Relaxed structures from a DFT study of 2,2,6,6-tetramethyl-3,5-heptanedione (enol) adsorbed on amorphous SiO2 with 4.1 OH per nm²

They can include metastable forms and reference structures, such as a clean host or a free molecule. Learned potentials proposed many of the starting structures, and made any amorphous part.

A slab (C11H44O122Si58), relaxed in r2SCAN+rVV10 with the first 68 atoms held:
235
Lattice="16.9037 0 0 -0.0083 17.1644 0 0 0 35" pbc="T T F"
H 10.616 1.342 5
H 2.16 9.924 5
H 2.668 0.668 5.221
H 15.612 7.37 5.189
H 7.798 8.538 5.236
H 11.116 9.251 5.221
H 7.156 15.953 5.189
H 16.245 17.12 5.236
O 8.445 7.943 5.618
O 16.893 16.526 5.618
O 2.127 1.013 5.933
O 10.575 9.595 5.933
O 16.772 5.327 6.092
O 8.316 13.909 6.092
H 2.018 3.974 6.212
H 10.465 12.556 6.212
Si 10.798 1.415 6.449
Si 15.903 6.655 6.436
Si 2.342 9.997 6.449
Si 7.447 15.237 6.436
O 12.301 2.023 6.744
Si 9.534 8.569 6.654
O 3.845 10.605 6.744
Si 1.078 17.151 6.654
H 5.013 0.811 6.884
H 13.46 9.393 6.884
Si 1.007 4.649 7.027
Si 9.455 13.231 7.027
O 9.667 2.399 7.086
O 14.518 6.223 7.147
O 2.218 8.501 7.092
O 1.211 10.981 7.086
O 6.062 14.805 7.147
O 10.665 17.083 7.092
O 10.306 7.273 7.21
O 1.85 15.855 7.21
O 16.693 7.598 7.481
O 8.237 16.18 7.481
O 14.925 2.126 7.704
O 6.469 10.708 7.704
O 0.374 0.865 7.784
O 1.732 5.891 7.81
O 8.822 9.447 7.784
O 10.179 14.474 7.81
O 10.386 4.781 7.875
O 1.93 13.363 7.875
Si 13.327 1.973 8
O 0.263 3.551 7.951
Si 1.32 7.47 7.968
Si 4.871 10.555 8
O 8.71 12.133 7.951
Si 9.767 16.052 7.968
Si 16.445 2.143 8.301
Si 9.608 3.451 8.312
Si 10.825 6.255 8.346
Si 7.989 10.725 8.301
Si 1.152 12.034 8.312
Si 2.369 14.837 8.346
O 13.062 0.506 8.647
O 4.606 9.089 8.647
O 8.096 3.811 8.835
O 16.543 12.393 8.835
O 12.956 3.131 9.101
O 4.5 11.713 9.101
O 10.351 2.717 9.562
O 1.894 11.3 9.562
O 10.039 6.651 9.685
O 1.583 15.233 9.685
Si 5.179 0.867 8.327
Si 13.615 9.449 8.33
O 6.318 1.986 8.45
O 14.752 10.57 8.455
O 12.415 6.212 8.66
Si 14.004 6.527 8.668
O 3.96 14.798 8.661
Si 5.551 15.107 8.669
O 14.189 8.09 8.99
O 5.735 16.672 8.988
O 12.261 9.812 9.149
O 3.834 1.246 9.153
O 1.253 7.869 9.539
O 9.709 16.454 9.536
Si 7.003 2.892 9.566
Si 15.444 11.48 9.564
O 14.899 5.774 9.807
O 6.457 14.362 9.801
O 16.499 1.98 9.903
O 8.033 10.557 9.903
Si 13.203 0.1 10.214
Si 4.749 8.681 10.217
O 5.82 3.753 10.27
O 14.263 12.353 10.256
O 6.16 7.982 10.507
O 14.621 16.589 10.486
O 7.909 1.982 10.572
O 2.117 2.53 10.552
O 16.347 10.571 10.573
O 10.545 11.096 10.569
Si 3.275 1.4 10.667
Si 13.177 3.003 10.703
O 3.528 7.763 10.715
Si 11.711 9.978 10.668
Si 4.715 11.584 10.706
O 11.986 16.337 10.721
O 0.16 4.379 10.776
O 8.601 12.947 10.795
Si 9.467 2.352 10.908
Si 0.57 2.801 10.912
Si 1.002 10.95 10.906
Si 8.995 11.364 10.938
O 14.659 3.509 11.028
Si 15.524 4.87 11.003
Si 1.962 8.108 10.967
O 6.19 12.108 11.018
Si 7.066 13.458 11.009
Si 10.413 16.671 10.968
O 13.117 1.448 11.105
Si 10.059 7.346 11.143
O 4.668 10.029 11.102
Si 1.613 15.933 11.139
O 11.185 8.532 11.223
O 2.736 17.12 11.212
O 8.628 8.024 11.38
O 0.187 16.632 11.367
O 10.191 1.039 11.494
O 1.727 9.638 11.492
O 12.899 10.59 11.622
O 4.447 2 11.65
Si 5.193 3.451 11.739
O 12.194 3.777 11.729
Si 13.631 12.047 11.723
O 3.718 12.344 11.73
O 9.384 3.66 11.847
Si 7.093 7.869 11.822
O 0.908 12.266 11.833
Si 15.557 16.455 11.793
O 1.432 7.192 12.187
O 9.876 15.733 12.162
O 4.142 4.538 12.348
O 10.223 6.181 12.267
O 12.595 13.143 12.329
O 1.77 14.775 12.267
O 15.264 14.959 12.324
O 0.38 2.238 12.406
O 6.795 6.372 12.371
O 8.801 10.793 12.428
O 15.408 5.436 12.517
O 6.942 14.042 12.512
O 6.495 3.631 12.707
O 14.941 12.231 12.684
O 15.275 0.488 12.876
Si 9.687 4.805 12.947
O 6.814 9.067 12.891
Si 1.229 13.397 12.945
H 14.842 9.678 13.336
Si 15.303 13.691 13.336
Si 12.215 3.668 13.379
Si 6.847 5.092 13.366
Si 3.752 12.266 13.383
H 13.002 1.576 13.452
Si 16.182 1.73 13.465
Si 7.684 10.331 13.511
Si 1.958 7.271 13.737
H 4.684 10.249 13.656
O 6.72 11.606 13.741
Si 10.356 15.769 13.728
O 15.253 3.003 13.805
Si 4.112 5.233 13.836
O 3.49 6.706 13.756
Si 12.571 13.806 13.835
O 11.907 15.263 13.768
O 12.309 2.114 13.853
O 10.817 4.233 13.935
Si 14.949 4.612 13.868
O 8.372 5.027 13.879
H 15.207 8.031 13.87
O 3.874 10.72 13.887
O 2.339 12.797 13.932
Si 6.463 13.22 13.86
O 4.85 13.286 13.942
O 16.817 13.634 13.872
O 13.337 4.65 13.971
H 16.433 9.303 14.021
H 10.79 0.787 14.15
C 15.365 9.09 14.088
H 2.52 9.439 14.14
O 10.209 0.053 14.397
O 5.634 5.312 14.428
O 1.885 8.74 14.373
O 14.102 13.948 14.396
O 9.489 14.698 14.593
O 0.127 1.229 14.75
O 1.058 6.269 14.658
O 12.702 10.059 14.736
O 3.12 4.402 14.833
H 11.744 9.688 14.765
O 11.665 12.904 14.841
H 3.175 3.446 14.901
O 8.312 9.947 14.925
H 10.001 13.933 14.901
H 1.562 5.493 14.956
H 16.404 5.798 15.03
H 9.113 9.399 15.05
H 11.945 11.991 14.995
H 7.92 14.338 15.073
O 15.564 5.31 15.166
H 14.66 11.569 15.158
O 7.061 13.884 15.178
O 10.666 8.813 15.302
H 16.577 0.791 15.47
C 13.386 9.225 15.517
C 14.877 9.432 15.511
H 8.968 6.736 15.695
H 16.254 11.077 15.741
C 15.181 10.9 15.837
H 11.154 5.351 16.084
C 11.311 8.117 16.139
C 12.725 8.251 16.224
H 15.404 7.479 16.326
H 16.668 8.702 16.433
C 15.593 8.535 16.518
C 9.094 7.102 16.714
H 8.594 8.067 16.796
H 13.287 7.601 16.873
H 14.882 11.143 16.859
C 11.201 5.795 17.077
C 10.571 7.194 17.091
H 12.242 5.806 17.4
H 8.594 6.403 17.386
H 15.293 8.766 17.543
H 10.647 5.151 17.764
C 10.703 7.805 18.499
H 10.283 8.813 18.531
H 11.744 7.854 18.82
H 10.153 7.184 19.209

A slab (H24O120Si58), relaxed in r2SCAN+rVV10 with the first 68 atoms held:
202
Lattice="16.9037 0 0 -0.0083 17.1644 0 0 0 28" pbc="T T F"
H 10.616 1.342 5
H 2.16 9.924 5
H 2.668 0.668 5.221
H 15.612 7.37 5.189
H 7.798 8.538 5.236
H 11.116 9.251 5.221
H 7.156 15.953 5.189
H 16.245 17.12 5.236
O 8.445 7.943 5.618
O 16.893 16.526 5.618
O 2.127 1.013 5.933
O 10.575 9.595 5.933
O 16.772 5.327 6.092
O 8.316 13.909 6.092
H 2.018 3.974 6.212
H 10.465 12.556 6.212
Si 10.798 1.415 6.449
Si 15.903 6.655 6.436
Si 2.342 9.997 6.449
Si 7.447 15.237 6.436
O 12.301 2.023 6.744
Si 9.534 8.569 6.654
O 3.845 10.605 6.744
Si 1.078 17.151 6.654
H 5.013 0.811 6.884
H 13.46 9.393 6.884
Si 1.007 4.649 7.027
Si 9.455 13.231 7.027
O 9.667 2.399 7.086
O 14.518 6.223 7.147
O 2.218 8.501 7.092
O 1.211 10.981 7.086
O 6.062 14.805 7.147
O 10.665 17.083 7.092
O 10.306 7.273 7.21
O 1.85 15.855 7.21
O 16.693 7.598 7.481
O 8.237 16.18 7.481
O 14.925 2.126 7.704
O 6.469 10.708 7.704
O 0.374 0.865 7.784
O 1.732 5.891 7.81
O 8.822 9.447 7.784
O 10.179 14.474 7.81
O 10.386 4.781 7.875
O 1.93 13.363 7.875
Si 13.327 1.973 8
O 0.263 3.551 7.951
Si 1.32 7.47 7.968
Si 4.871 10.555 8
O 8.71 12.133 7.951
Si 9.767 16.052 7.968
Si 16.445 2.143 8.301
Si 9.608 3.451 8.312
Si 10.825 6.255 8.346
Si 7.989 10.725 8.301
Si 1.152 12.034 8.312
Si 2.369 14.837 8.346
O 13.062 0.506 8.647
O 4.606 9.089 8.647
O 8.096 3.811 8.835
O 16.543 12.393 8.835
O 12.956 3.131 9.101
O 4.5 11.713 9.101
O 10.351 2.717 9.562
O 1.894 11.3 9.562
O 10.039 6.651 9.685
O 1.583 15.233 9.685
Si 5.178 0.865 8.329
Si 13.625 9.447 8.329
O 6.315 1.986 8.454
O 14.761 10.569 8.455
O 12.416 6.215 8.66
Si 14.006 6.524 8.67
O 3.959 14.797 8.66
Si 5.55 15.106 8.67
O 14.196 8.088 8.988
O 5.739 16.67 8.988
O 3.832 1.235 9.157
O 12.28 9.816 9.157
O 1.255 7.872 9.536
O 9.703 16.454 9.536
Si 7.003 2.893 9.568
Si 15.45 11.476 9.569
O 14.9 5.772 9.81
O 6.443 14.354 9.81
O 16.493 1.976 9.902
O 8.038 10.559 9.902
Si 13.203 0.097 10.215
Si 4.746 8.679 10.215
O 5.819 3.754 10.272
O 14.267 12.338 10.274
O 2.112 2.526 10.547
O 6.162 7.988 10.5
O 10.56 11.11 10.546
O 14.61 16.569 10.5
O 7.909 1.986 10.574
O 16.356 10.568 10.575
Si 3.268 1.397 10.669
Si 13.174 3.002 10.704
O 3.531 7.757 10.714
Si 11.716 9.98 10.669
Si 4.718 11.584 10.704
O 11.979 16.339 10.714
O 0.157 4.373 10.775
O 8.605 12.956 10.774
Si 9.466 2.362 10.91
Si 0.564 2.795 10.912
Si 1.01 10.945 10.91
Si 9.013 11.379 10.911
O 14.653 3.512 11.033
Si 15.523 4.87 11.011
Si 1.962 8.1 10.966
O 6.197 12.094 11.034
Si 7.067 13.452 11.011
Si 10.41 16.682 10.966
O 13.123 1.446 11.103
Si 10.059 7.346 11.142
O 4.665 10.028 11.103
Si 1.603 15.927 11.142
O 11.177 8.538 11.217
O 2.722 17.119 11.217
O 8.627 8.029 11.374
O 0.171 16.61 11.373
O 10.194 1.049 11.489
O 1.739 9.632 11.489
O 4.44 2.002 11.65
Si 5.187 3.454 11.739
O 12.181 3.769 11.725
O 12.887 10.585 11.651
Si 13.635 12.037 11.741
O 3.726 12.351 11.725
O 9.375 3.671 11.846
Si 7.095 7.861 11.811
O 0.919 12.254 11.847
Si 15.543 16.442 11.812
O 1.427 7.173 12.17
O 9.876 15.756 12.171
O 4.139 4.546 12.343
O 10.219 6.186 12.268
O 12.588 13.129 12.346
O 1.764 14.768 12.268
O 0.377 2.224 12.403
O 6.791 6.371 12.361
O 8.827 10.808 12.402
O 15.241 14.951 12.36
O 15.42 5.433 12.524
O 6.964 14.016 12.523
O 6.487 3.631 12.711
O 14.934 12.213 12.714
O 15.27 0.484 12.884
O 6.814 9.069 12.883
Si 9.685 4.809 12.955
Si 1.23 13.392 12.956
Si 12.212 3.673 13.378
Si 6.843 5.093 13.365
Si 3.756 12.255 13.378
Si 15.293 13.675 13.366
H 13.04 1.596 13.48
Si 16.18 1.728 13.469
H 4.585 10.178 13.483
Si 7.728 10.31 13.469
Si 1.926 7.25 13.73
Si 10.376 15.834 13.731
O 15.251 3 13.806
Si 4.105 5.24 13.832
O 3.471 6.709 13.757
O 6.803 11.585 13.811
Si 12.555 13.825 13.834
O 11.921 15.294 13.757
O 12.319 2.118 13.854
O 10.813 4.231 13.936
Si 14.951 4.614 13.875
O 8.366 5.039 13.881
O 3.864 10.7 13.855
O 2.358 12.813 13.937
Si 6.497 13.198 13.876
O 16.815 13.621 13.883
O 13.338 4.654 13.951
O 4.884 13.234 13.95
H 10.878 0.85 14.131
H 2.419 9.429 14.132
O 10.268 0.133 14.366
O 5.629 5.33 14.42
O 1.81 8.713 14.367
O 14.079 13.915 14.422
O 1.04 6.224 14.629
O 9.489 14.811 14.633
O 8.585 9.802 14.744
O 0.131 1.228 14.75
O 3.127 4.395 14.83
O 11.577 12.983 14.834
H 3.204 3.442 14.912
H 1.544 5.45 14.928
H 11.659 12.031 14.924
H 9.993 14.037 14.933
H 16.374 5.803 15.07
H 7.917 14.392 15.069
O 15.549 5.293 15.187
O 7.09 13.884 15.185
H 16.573 0.894 15.521
H 8.128 9.433 15.501
